Relaxed surfaces of GeSnP4N8 (Pc)

Miller indices refer to the conventional cell with roughly a = 4.7 Å, b = 7.7 Å, c = 9.6 Å, beta = 90.0°. A slab's termination, or an adsorbate's site, needn't be the most stable one. Unless it was free, the lattice is the bulk crystal's, which may come from another functional.

A (011) slab (4 Ge, 32 N, 16 P and 4 Sn atoms), relaxed in r2SCAN+rVV10 with the first 22 atoms held:
56
Lattice="4.7304 0 0 -0.0993 12.2584 0 0 0 26.3262" pbc="T T F"
N 3.141 3.214 11.017
N 0.504 11.357 11.026
N 2.759 0.574 11.279
N 2.71 6.917 11.548
N 0.826 8.904 11.479
P 1.109 7.344 11.586
P 3.537 1.908 11.849
Ge 3.419 11.007 11.789
N 0.384 1.549 11.965
N 0.554 6.834 13.042
Sn 1.176 3.47 13.114
Ge 3.468 6.012 13.212
N 3.044 2.32 13.359
N 2.704 7.618 14.346
Sn 1.126 10.535 14.288
P 1.128 7.201 14.548
P 3.546 1.811 14.827
N 0.407 2.181 14.906
N 3.19 0.262 15.007
N 0.357 8.5 15.144
N 0.875 5.843 15.332
N 2.995 10.038 15.355
Sn 1.058 10.497 6.961
N 2.92 9.785 7.338
Sn 1.307 6.187 8.297
N 2.676 2.897 8.391
P 3.373 9.357 8.777
N 0.278 9.648 8.927
P 1.262 2.559 8.954
N 3.027 7.747 9.025
N 0.299 3.78 9.07
N 0.871 1.116 9.366
N 2.978 5.312 9.39
P 3.451 3.758 9.526
N 2.652 10.238 10.013
P 3.493 6.677 10.128
P 1.074 9.965 10.326
N 0.351 6.5 10.4
P 1.163 0.606 10.879
P 3.502 8.535 15.49
N 2.763 2.748 15.962
P 3.496 11.428 16.115
P 1.188 2.403 16.322
N 0.358 11.236 16.316
P 1.113 5.331 16.838
N 3.118 7.934 16.95
N 0.599 3.803 17.01
N 2.706 5.286 17.324
N 0.911 1.348 17.442
P 3.636 6.557 17.399
N 2.71 11.643 17.527
P 1.082 12.005 17.608
Ge 3.586 3.293 17.83
N 0.343 6.269 17.911
N 0.528 11.507 18.994
Ge 3.569 11.162 19.404

A (010) slab (4 Ge, 32 N, 16 P and 4 Sn atoms), relaxed in r2SCAN+rVV10:
56
Lattice="4.7304 0 0 -0.0993 9.5885 0 0 0 28.4479" pbc="T T F"
Ge 3.451 1.268 7.089
N 0.41 1.824 7.115
N 0.854 4.432 7.171
N 2.574 6.557 7.5
P 1.225 5.796 7.747
P 0.99 3.006 7.969
N 2.596 2.707 8.312
N 0.232 6.678 8.605
P 3.367 6.418 8.908
Sn 1.105 8.816 9.282
N 0.252 3.206 9.446
P 3.391 3.48 9.528
N 2.972 5.042 9.644
N 2.923 7.707 9.812
N 3.097 0.294 11.027
N 2.91 2.93 11.006
P 3.418 8.351 11.23
N 0.27 8.013 11.346
Sn 1.028 3.982 11.485
P 3.432 1.634 11.847
N 0.295 1.875 12.143
N 2.637 7.684 12.516
P 1.032 7.991 12.799
Ge 3.38 5.921 13.244
N 2.652 1.682 13.315
P 1.076 1.244 13.423
N 0.463 6.692 13.618
N 0.725 9.284 13.665
N 0.513 1.898 14.83
N 0.775 4.49 14.783
P 1.026 6.038 15.025
N 2.602 6.476 15.133
Ge 3.429 1.127 15.204
P 1.082 3.197 15.649
N 2.687 2.889 15.932
N 0.245 6.669 16.305
P 3.383 6.428 16.6
Sn 0.979 8.776 16.963
N 0.32 3.219 17.102
P 3.468 3.557 17.218
N 3.047 5.089 17.42
N 2.86 7.724 17.441
N 2.972 2.912 18.636
N 3.022 0.248 18.804
P 3.342 8.274 18.92
N 0.202 8 19.002
Sn 1.155 4.022 19.166
P 3.416 1.624 19.54
N 0.281 1.884 19.843
N 2.547 7.501 20.136
P 0.941 7.8 20.479
P 1.275 1.002 20.701
N 2.623 1.763 20.948
N 0.36 6.618 21.333
N 0.804 9.226 21.277
Ge 3.402 6.062 21.359

A (011) slab (4 Ge, 32 N, 16 P and 4 Sn atoms), relaxed in r2SCAN+rVV10 with the first 22 atoms held:
56
Lattice="4.7304 0 0 -0.0993 12.2584 0 0 0 25.2987" pbc="T T F"
N 0.826 4.145 10.305
N 2.71 2.158 10.373
P 1.109 2.585 10.412
Ge 3.419 6.249 10.615
P 3.438 9.409 10.674
N 0.285 9.049 10.79
N 0.554 2.076 11.868
Sn 1.077 10.97 11.939
Ge 3.468 1.253 12.038
N 2.945 9.82 12.185
Sn 1.126 5.776 13.114
N 2.704 2.859 13.172
P 1.128 2.443 13.373
P 3.446 9.311 13.653
N 0.308 9.681 13.731
N 3.091 7.763 13.833
N 0.357 3.741 13.97
N 0.875 1.085 14.157
N 2.995 5.28 14.18
P 3.496 3.735 14.348
N 2.654 10.261 14.77
P 3.488 6.66 14.919
Sn 1.252 1.354 7.121
N 2.594 10.402 7.162
P 3.434 4.534 7.721
N 0.286 4.742 7.777
P 1.191 10.066 7.753
N 0.22 11.289 7.842
N 2.958 2.968 7.858
N 2.98 0.537 8.194
N 0.792 8.647 8.204
P 3.373 11.244 8.306
N 2.646 5.487 8.838
P 3.479 1.888 8.954
P 1.046 5.187 9.12
N 0.34 1.739 9.22
P 1.053 8.105 9.701
N 0.463 6.593 9.784
N 3.067 10.692 9.783
N 2.649 8.058 10.129
N 0.362 6.485 15.109
P 1.085 9.935 15.157
P 1.166 0.619 15.664
N 3.191 3.218 15.798
N 0.515 11.338 15.838
N 2.762 0.59 16.055
N 0.827 8.839 16.249
N 2.717 6.878 16.343
P 1.089 7.258 16.401
Ge 3.425 11.017 16.612
P 3.501 1.946 16.702
N 0.382 1.525 16.783
N 0.526 6.688 17.767
N 3.105 2.227 18.231
Ge 3.548 6.328 18.15
Sn 1.112 2.416 18.693

A (021) slab (6 Ge, 48 N, 24 P and 6 Sn atoms), relaxed in r2SCAN+rVV10 with the first 37 atoms held:
84
Lattice="4.7304 0 0 -0.1985 20.6419 0 0 0 26.9959" pbc="T T F"
N 2.71 0.381 11.354
P 1.109 0.778 11.514
Sn 1.027 11.959 11.477
N 0.258 9.763 11.707
N 2.846 16.098 11.758
N 0.826 2.303 11.863
Sn 0.978 17.27 11.856
N 0.504 4.782 12.139
P 3.397 9.648 12.067
P 1.06 6.299 12.419
N 2.896 11.175 12.354
N 2.992 13.652 12.74
Ge 3.27 19.674 12.685
Ge 3.419 4.226 12.769
N 2.66 6.121 12.809
N 0.355 20.511 12.76
P 3.347 15.186 13.015
N 0.208 15.517 13.198
N 3.041 8.724 13.322
P 3.389 12.282 13.46
N 0.285 6.856 13.747
P 3.438 7.234 13.74
N 0.235 12.003 13.715
N 2.704 0.242 14.235
P 0.93 20.426 14.308
N 2.555 15.773 14.36
P 0.98 15.391 14.621
N 0.677 18.9 14.665
N 2.61 12.115 14.902
Sn 1.126 3.051 15.024
P 1.01 12.512 15.062
N 0.357 0.855 15.255
N 2.945 7.19 15.305
Sn 1.077 8.362 15.403
N 0.727 14.036 15.411
P 3.496 0.74 15.615
N 0.405 16.516 15.687
N 2.49 18.138 7.15
N 0.72 16.104 7.644
P 1.113 17.58 7.644
Sn 1.208 0.368 7.986
Sn 1.076 5.099 7.958
N 0.135 18.738 8.089
N 2.951 4.377 8.19
P 3.274 18.58 8.497
N 0.345 13.661 8.564
Ge 3.376 13.159 8.731
N 2.804 20.111 8.825
P 0.917 15.083 8.912
N 3.068 1.932 9.204
N 2.534 14.947 9.314
P 3.404 3.52 9.423
N 0.307 3.782 9.644
N 2.928 17.607 9.732
P 3.494 0.584 9.921
N 0.347 0.285 10.151
N 0.191 15.809 10.216
P 3.331 16.102 10.185
N 2.632 9.153 10.715
N 2.675 4.006 10.877
P 1.091 3.655 11.066
N 0.777 7.183 11.095
P 1.225 8.659 11.15
N 2.977 2.246 15.904
P 0.932 18.013 15.97
N 3.049 4.725 16.346
N 0.453 11.651 16.294
Ge 3.386 15.758 16.312
N 2.524 17.8 16.425
P 3.396 6.269 16.594
Ge 3.503 11.194 16.575
N 0.261 6.649 16.797
P 3.456 18.983 16.882
N 2.916 20.425 16.861
P 3.474 3.322 17.055
N 0.336 3.1 17.204
N 0.17 18.587 17.282
P 1.245 6.102 17.916
N 2.607 6.877 17.869
N 2.689 3.063 18.466
P 1.071 3.397 18.667
N 0.865 5.019 18.917
N 0.506 2.562 19.863
Ge 3.543 2.091 20.129

A (110) slab (6 Ge, 48 N, 24 P and 6 Sn atoms), relaxed in r2SCAN+rVV10 with the first 28 atoms held:
84
Lattice="8.9837 0 0 -0.0523 9.5889 0 0 0 25.917" pbc="T T F"
N 6.517 6.798 11.161
N 2.035 7.8 11.173
Ge 5.49 8.545 11.402
Sn 1.121 5.679 11.531
N 3.183 3.007 12.1
P 6.653 3.255 12.143
P 2.192 1.702 12.151
N 7.624 1.942 12.166
N 7.541 4.579 12.263
N 3.097 0.417 12.389
P 7.193 6.12 12.501
P 2.714 8.456 12.495
N 8.675 6.743 12.834
N 4.212 7.807 12.753
N 8.604 9.379 12.938
N 4.012 5.217 12.972
P 8.586 1.333 13.348
N 5.567 3.025 13.345
P 4.076 3.669 13.323
N 1.098 2.022 13.353
P 4.618 6.51 13.669
P 0.134 8.063 13.686
N 6.249 6.485 13.769
N 1.797 8.016 13.785
Sn 5.67 0.909 14.332
Ge 1.326 3.777 14.371
N 3.333 3.23 14.72
N 7.869 1.699 14.756
Ge 7.903 8.269 6.993
N 4.631 7.487 7.13
N 0.156 7.024 7.167
Sn 3.72 5.715 7.302
N 0.89 4.645 8.04
N 5.422 0.266 8.054
N 1.198 1.988 8.205
N 5.653 2.94 8.156
P 0.687 6.245 8.411
P 5.181 8.238 8.36
P 4.915 1.616 8.516
P 0.399 3.287 8.525
N 6.75 7.857 8.783
N 6.475 5.246 8.94
N 2.237 6.617 8.865
N 2.063 9.269 8.927
P 2.083 1.2 9.296
N 8.04 3.012 9.326
P 6.542 3.709 9.258
N 3.604 1.895 9.396
P 7.138 6.525 9.639
P 2.658 7.986 9.66
N 8.763 6.393 9.791
N 4.315 8.058 9.798
Sn 8.193 0.812 10.335
Ge 3.823 3.748 10.342
N 1.377 1.617 10.742
N 5.826 3.247 10.709
N 4.031 6.852 15.194
N 8.525 7.804 15.197
Ge 2.982 8.654 15.403
Sn 7.542 5.603 15.5
N 0.731 2.986 16.106
P 4.189 3.318 16.138
P 8.71 1.678 16.153
N 5.183 2.029 16.179
N 5.131 4.634 16.201
N 0.689 0.408 16.305
P 4.679 6.125 16.529
P 0.194 8.496 16.524
N 1.68 7.792 16.822
N 6.139 6.783 16.929
N 1.147 5.185 17.336
P 2.132 6.365 17.322
P 6.665 8.212 17.335
N 5.722 9.422 17.27
N 7.641 1.828 17.392
N 3.113 3.289 17.364
P 5.996 1.486 17.509
P 1.487 3.541 17.459
N 3.637 6.321 17.734
N 8.174 8.198 17.748
N 0.981 2.927 18.81
N 5.509 1.993 18.896
Ge 8.476 2.013 19.265
Sn 3.904 3.045 19.479
